Relaxed structures: R-3m PtCoO2(01-12) on Fm-3m Cu(111)

4 cells of PtCoO2(01-12) on 12 of Cu(111), with [2-201] along [2-31]; the film is strained by −1.1% and −3.5% in the plane and +2.1% along its normal. The learned potential PET-MAD placed the film on the substrate, for up to three pairs of terminations. DFT then relaxed up to 6 Å on each side of the interface, with the rest of the substrate held and the rest of the film rigid, and the same atoms of each slab alone.

The interface (20 Co, 72 Cu, 40 O and 20 Pt atoms), relaxed in r2SCAN+rVV10:
152
Lattice="-1.262 6.5574 0 -10.0957 0 0 0 0 35.84" pbc="T T F"
Cu -8.833 0.724 6.594
Cu -6.309 0.724 6.594
Cu -3.785 0.724 6.594
Cu -1.261 0.724 6.594
Cu -10.095 2.909 6.594
Cu -7.571 2.909 6.594
Cu -5.047 2.909 6.594
Cu -2.523 2.909 6.594
Cu -8.833 5.095 6.594
Cu -6.309 5.095 6.594
Cu -3.785 5.095 6.594
Cu -1.261 5.095 6.594
Cu -10.096 1.452 8.621
Cu -7.572 1.452 8.621
Cu -5.048 1.452 8.621
Cu -2.524 1.452 8.621
Cu -8.834 3.638 8.621
Cu -6.31 3.638 8.621
Cu -3.786 3.638 8.621
Cu -1.262 3.638 8.621
Cu -10.096 5.824 8.621
Cu -7.572 5.824 8.621
Cu -5.048 5.824 8.621
Cu -2.524 5.824 8.621
Cu -10.091 0.002 10.654
Cu -7.567 0.002 10.654
Cu -5.043 0.002 10.654
Cu -2.519 0.002 10.654
Cu -8.829 2.188 10.654
Cu -6.305 2.188 10.654
Cu -3.781 2.188 10.654
Cu -1.257 2.188 10.654
Cu -10.091 4.374 10.654
Cu -7.567 4.374 10.654
Cu -5.043 4.374 10.654
Cu -2.519 4.374 10.654
Cu -8.821 0.727 12.716
Cu -6.3 0.738 12.71
Cu -3.777 0.74 12.72
Cu -1.255 0.735 12.694
Cu -10.079 2.913 12.692
Cu -7.56 2.916 12.701
Cu -5.046 2.913 12.695
Cu -2.511 2.916 12.705
Cu -8.829 5.102 12.716
Cu -6.301 5.106 12.693
Cu -3.786 5.101 12.688
Cu -1.254 5.106 12.706
Cu -6.294 3.649 14.745
Cu -3.778 3.614 14.723
Cu -1.22 3.63 14.736
Cu -7.565 5.839 14.735
Cu -2.551 5.818 14.723
Cu -10.105 1.441 14.752
Cu -7.552 1.45 14.774
Cu -5.032 1.465 14.791
Cu -2.507 1.467 14.785
Cu -8.828 3.618 14.757
Cu -10.085 5.809 14.791
Cu -5.05 5.839 14.751
Cu -8.856 2.153 16.744
Cu -2.48 4.308 16.683
Cu -7.575 4.402 16.701
Cu -4.97 4.377 16.719
Cu -1.302 6.482 16.723
Cu -5.094 0.006 16.817
Cu -2.566 0.053 16.795
Cu -6.279 2.199 16.806
Cu -3.766 2.165 16.935
Cu -1.256 2.256 16.854
Cu -10.054 4.388 16.929
Cu -8.82 6.537 16.858
O -2.271 6.417 18.54
O -8.897 1.512 18.613
O -6.7 3.12 18.582
O -4.507 4.769 18.597
Co -7.137 1.412 19.144
Co -4.933 3.052 19.128
Co -2.721 4.689 19.103
Co -10.601 6.332 19.123
Pt -2.104 1.416 19.174
Pt -9.992 3.056 19.206
Pt -7.776 4.694 19.212
Pt -5.555 6.329 19.226
O -3.168 2.983 19.742
O -0.971 4.624 19.737
O -5.372 1.336 19.756
O -8.846 6.254 19.758
O -9.674 0.213 20.986
O -7.463 1.85 20.998
O -5.255 3.489 20.994
O -3.049 5.136 20.993
Co -7.906 0.127 21.56
Pt -2.847 0.122 21.593
Co -5.694 1.767 21.56
Pt -0.649 1.759 21.573
Pt -8.534 3.397 21.583
Co -3.487 3.41 21.555
Pt -6.322 5.036 21.585
Co -1.283 5.048 21.551
O -6.134 0.039 22.148
O -3.924 1.682 22.147
O -1.718 3.321 22.143
O -9.607 4.957 22.145
O -8.223 0.555 23.384
O -6.014 2.194 23.385
O -3.805 3.834 23.382
O -1.596 5.473 23.381
Co -6.452 0.469 23.96
Pt -1.405 0.469 23.96
Pt -9.293 2.109 23.96
Co -4.244 2.108 23.96
Pt -7.084 3.748 23.96
Co -2.035 3.747 23.96
Co -9.923 5.387 23.96
Pt -4.876 5.388 23.96
O -4.683 0.386 24.532
O -2.475 2.025 24.532
O -10.362 3.664 24.532
O -8.154 5.304 24.532
O -6.774 0.903 25.761
O -4.565 2.542 25.761
O -2.357 4.181 25.761
O -10.244 5.821 25.761
Pt -10.058 0.824 26.309
Pt -7.85 2.463 26.309
Pt -5.641 4.103 26.309
Pt -3.433 5.742 26.309
Co -5.01 0.826 26.355
Co -2.802 2.465 26.355
Co -10.689 4.104 26.355
Co -8.481 5.744 26.355
O -3.241 0.743 26.917
O -1.033 2.382 26.917
O -8.92 4.022 26.917
O -6.712 5.661 26.917
O -5.323 1.253 28.18
O -3.115 2.893 28.18
O -0.906 4.532 28.18
O -8.794 6.171 28.18
Co -3.511 1.105 28.719
Pt -8.619 1.2 28.668
Co -1.303 2.744 28.719
Pt -6.411 2.839 28.668
Co -9.19 4.384 28.719
Pt -4.202 4.479 28.668
Co -6.982 6.023 28.719
Pt -1.994 6.118 28.668
O -1.783 1.077 29.299
O -9.671 2.716 29.299
O -7.462 4.356 29.299
O -5.254 5.995 29.299

The strained slab of R-3m PtCoO2(01-12) alone (20 Co, 40 O and 20 Pt atoms), relaxed in r2SCAN+rVV10:
80
Lattice="-1.262 6.5574 0 -10.0957 0 0 0 0 24" pbc="T T F"
O -8.929 1.545 6.65
O -6.721 3.185 6.65
O -4.513 4.824 6.65
O -2.304 6.463 6.65
Co -7.203 1.52 7.225
Co -4.994 3.159 7.225
Co -2.786 4.798 7.225
Co -10.673 6.438 7.225
Pt -2.099 1.427 7.271
Pt -9.986 3.066 7.27
Pt -7.778 4.706 7.27
Pt -5.569 6.345 7.27
O -5.395 1.379 7.771
O -3.187 3.018 7.771
O -0.978 4.657 7.771
O -8.866 6.297 7.771
O -9.677 0.234 9.04
O -7.468 1.873 9.04
O -5.26 3.512 9.04
O -3.051 5.152 9.04
Co -7.905 0.145 9.591
Pt -2.857 0.143 9.623
Co -5.697 1.784 9.591
Pt -0.649 1.783 9.623
Pt -8.536 3.422 9.623
Co -3.489 3.424 9.591
Pt -6.328 5.061 9.623
Co -1.28 5.063 9.591
O -6.136 0.058 10.182
O -3.928 1.698 10.182
O -1.719 3.337 10.182
O -9.606 4.977 10.182
O -8.222 0.571 11.425
O -6.013 2.211 11.425
O -3.805 3.85 11.425
O -1.597 5.489 11.425
Co -6.452 0.485 12
Pt -1.405 0.486 12
Pt -9.293 2.126 12
Co -4.244 2.125 12
Pt -7.084 3.765 12
Co -2.035 3.764 12
Co -9.923 5.403 12
Pt -4.876 5.404 12
O -4.684 0.403 12.573
O -2.475 2.042 12.573
O -10.362 3.681 12.573
O -8.154 5.321 12.573
O -6.774 0.919 13.802
O -4.566 2.559 13.802
O -2.357 4.198 13.802
O -10.245 5.837 13.802
Pt -10.058 0.841 14.35
Pt -7.85 2.48 14.35
Pt -5.641 4.119 14.35
Pt -3.433 5.759 14.35
Co -5.011 0.842 14.395
Co -2.802 2.482 14.395
Co -10.689 4.121 14.395
Co -8.481 5.76 14.395
O -3.241 0.76 14.957
O -1.033 2.399 14.957
O -8.92 4.038 14.957
O -6.712 5.678 14.957
O -5.324 1.27 16.22
O -3.115 2.909 16.22
O -0.907 4.548 16.22
O -8.794 6.188 16.22
Pt -8.619 1.217 16.709
Pt -6.411 2.856 16.709
Pt -4.202 4.495 16.709
Pt -1.994 6.135 16.709
Co -3.512 1.122 16.759
Co -1.303 2.761 16.759
Co -9.191 4.401 16.759
Co -6.982 6.04 16.759
O -1.783 1.094 17.339
O -9.671 2.733 17.339
O -7.462 4.373 17.339
O -5.254 6.012 17.339
